Relaxed structures: Sr3GeO5

In Sr3GeO5, one Ge atom in 4 was replaced by B or Sn. All runs used one cell of 36 atoms, in which the atoms and the lattice relaxed.

Sr3GeO5 (I4/mcm), relaxed in r2SCAN+D3(BJ)-ATM:
{"group": "I4/mcm", "cell": {"a": 6.854, "c": 11.209}, "sites": [["Ge", "4b", 0, 0.5, 0.25], ["O", "4c", 0, 0, 0], ["O", "16l", 0.1412, 0.3588, 0.1529], ["Sr", "4a", 0, 0, 0.25], ["Sr", "8h", 0.1797, 0.3203, 0.5]]}

B substituting for Ge in Sr3GeO5 (I4/mcm), 1 in 4, spin-polarized, relaxed in r2SCAN:
{"group": "P-42m", "cell": {"a": 6.858, "c": 10.962}, "sites": [["B", "1d", 0.5, 0.5, 0], ["Ge", "1a", 0, 0, 0], ["Ge", "1b", 0.5, 0.5, 0.5], ["Ge", "1c", 0, 0, 0.5], ["O", "4m", 0, 0.5, 0.244], ["O", "4n", 0.1395, 0.1395, 0.9011], ["O", "4n", 0.1418, 0.1418, 0.5996], ["O", "4n", 0.3588, 0.3588, 0.4007], ["O", "4n", 0.3761, 0.3761, 0.084], ["Sr", "2e", 0, 0.5, 0], ["Sr", "2f", 0, 0.5, 0.5], ["Sr", "4n", 0.1837, 0.1837, 0.2429], ["Sr", "4n", 0.3266, 0.3266, 0.7612]]}

B substituting for Ge in Sr3GeO5 (I4/mcm), 1 in 4, spin-polarized, relaxed in PBEsol:
{"group": "P-42m", "cell": {"a": 6.806, "c": 10.933}, "sites": [["B", "1d", 0.5, 0.5, 0], ["Ge", "1a", 0, 0, 0], ["Ge", "1b", 0.5, 0.5, 0.5], ["Ge", "1c", 0, 0, 0.5], ["O", "4m", 0, 0.5, 0.2434], ["O", "4n", 0.1409, 0.1409, 0.9003], ["O", "4n", 0.1434, 0.1434, 0.6004], ["O", "4n", 0.3573, 0.3573, 0.3998], ["O", "4n", 0.3753, 0.3753, 0.0844], ["Sr", "2e", 0, 0.5, 0], ["Sr", "2f", 0, 0.5, 0.5], ["Sr", "4n", 0.1834, 0.1834, 0.2423], ["Sr", "4n", 0.3267, 0.3267, 0.7609]]}

B substituting for Ge in Sr3GeO5 (I4/mcm), 1 in 4, spin-polarized, relaxed in r2SCAN+D3(BJ)-ATM:
{"group": "P-42m", "cell": {"a": 6.831, "c": 10.938}, "sites": [["B", "1d", 0.5, 0.5, 0], ["Ge", "1a", 0, 0, 0], ["Ge", "1b", 0.5, 0.5, 0.5], ["Ge", "1c", 0, 0, 0.5], ["O", "4m", 0, 0.5, 0.2443], ["O", "4n", 0.1399, 0.1399, 0.901], ["O", "4n", 0.1422, 0.1422, 0.5998], ["O", "4n", 0.3583, 0.3583, 0.4006], ["O", "4n", 0.3755, 0.3755, 0.084], ["Sr", "2e", 0, 0.5, 0], ["Sr", "2f", 0, 0.5, 0.5], ["Sr", "4n", 0.1832, 0.1832, 0.2428], ["Sr", "4n", 0.3272, 0.3272, 0.7611]]}

Sn substituting for Ge in Sr3GeO5 (I4/mcm), 1 in 4, relaxed in r2SCAN:
{"group": "P-42m", "cell": {"a": 6.887, "c": 11.446}, "sites": [["Ge", "1a", 0, 0, 0], ["Ge", "1b", 0.5, 0.5, 0.5], ["Ge", "1c", 0, 0, 0.5], ["O", "4m", 0, 0.5, 0.2577], ["O", "4n", 0.1404, 0.1404, 0.5953], ["O", "4n", 0.1421, 0.1421, 0.9045], ["O", "4n", 0.348, 0.348, 0.1074], ["O", "4n", 0.3595, 0.3595, 0.4046], ["Sn", "1d", 0.5, 0.5, 0], ["Sr", "2e", 0, 0.5, 0], ["Sr", "2f", 0, 0.5, 0.5], ["Sr", "4n", 0.1784, 0.1784, 0.2559], ["Sr", "4n", 0.3181, 0.3181, 0.745]]}

Sn substituting for Ge in Sr3GeO5 (I4/mcm), 1 in 4, relaxed in PBEsol:
{"group": "P-42m", "cell": {"a": 6.834, "c": 11.42}, "sites": [["Ge", "1a", 0, 0, 0], ["Ge", "1b", 0.5, 0.5, 0.5], ["Ge", "1c", 0, 0, 0.5], ["O", "4m", 0, 0.5, 0.2581], ["O", "4n", 0.1419, 0.1419, 0.5961], ["O", "4n", 0.1437, 0.1437, 0.9038], ["O", "4n", 0.3465, 0.3465, 0.1081], ["O", "4n", 0.358, 0.358, 0.4038], ["Sn", "1d", 0.5, 0.5, 0], ["Sr", "2e", 0, 0.5, 0], ["Sr", "2f", 0, 0.5, 0.5], ["Sr", "4n", 0.1781, 0.1781, 0.2561], ["Sr", "4n", 0.3185, 0.3185, 0.7452]]}

Sn substituting for Ge in Sr3GeO5 (I4/mcm), 1 in 4, relaxed in r2SCAN+D3(BJ)-ATM:
{"group": "P-42m", "cell": {"a": 6.858, "c": 11.421}, "sites": [["Ge", "1a", 0, 0, 0], ["Ge", "1b", 0.5, 0.5, 0.5], ["Ge", "1c", 0, 0, 0.5], ["O", "4m", 0, 0.5, 0.2575], ["O", "4n", 0.1409, 0.1409, 0.5953], ["O", "4n", 0.1426, 0.1426, 0.9044], ["O", "4n", 0.3475, 0.3475, 0.1075], ["O", "4n", 0.359, 0.359, 0.4045], ["Sn", "1d", 0.5, 0.5, 0], ["Sr", "2e", 0, 0.5, 0], ["Sr", "2f", 0, 0.5, 0.5], ["Sr", "4n", 0.1776, 0.1776, 0.2558], ["Sr", "4n", 0.3188, 0.3188, 0.7451]]}
